LiInSnSb2 (P-4m2)

This crystal was modelled from LiTlSnP2 (P-4m2; itself a randomly generated crystal) by replacing P by Sb, then replacing Tl by In.

The geometry is from PBE (VASP, 520 eV cutoff) under symmetry constraints.

Computing times, on virtual CPUs of a shared server
Method | k-points | One run
PBE (VASP) | 8×8×5 | 3.5 min on 1 CPU
SCAN (VASP) | 8×8×5 | 12 min on 2 CPUs
One run is the wall time to compute the 5-atom cell from scratch, at fixed geometry with those k-points, plus any analysis of its bands, orbitals and charges, which differs between methods.

A machine-learned potential finds that this structure, once disturbed, distorts and gains at least 69 meV per atom. The density of states is a broadened average over interpolated bands, and can be 20% or more from the value at the Fermi level itself.

The crystal is tetragonal (P-4m2). Its primitive cell in JSON:
{"lattice_angstrom": [[4.7219, 0.0, 0.0], [0.0, 4.7219, 0.0], [0.0, 0.0, 7.7212]], "species": ["Li", "Sb", "Sb", "Sn", "In"], "fractional": [[0.0, 0.0, 0.5], [0.0, 0.5, 0.7312], [0.5, 0.0, 0.2688], [0.5, 0.5, 0.5], [0.0, 0.0, 0.0]]}

Method | Formation energy (eV/atom) | Volume per atom (Å³) | Density of states at E_F (states/eV per atom)
PBE | −0.052 | 34.43 | 0.41

It has no band gap in PBE. The machine-learned potential PET-OMat-S has no result, as it relaxes the crystal to another structure.

At 0 K, local-orbital WC in the program SIESTA finds it unstable against strain.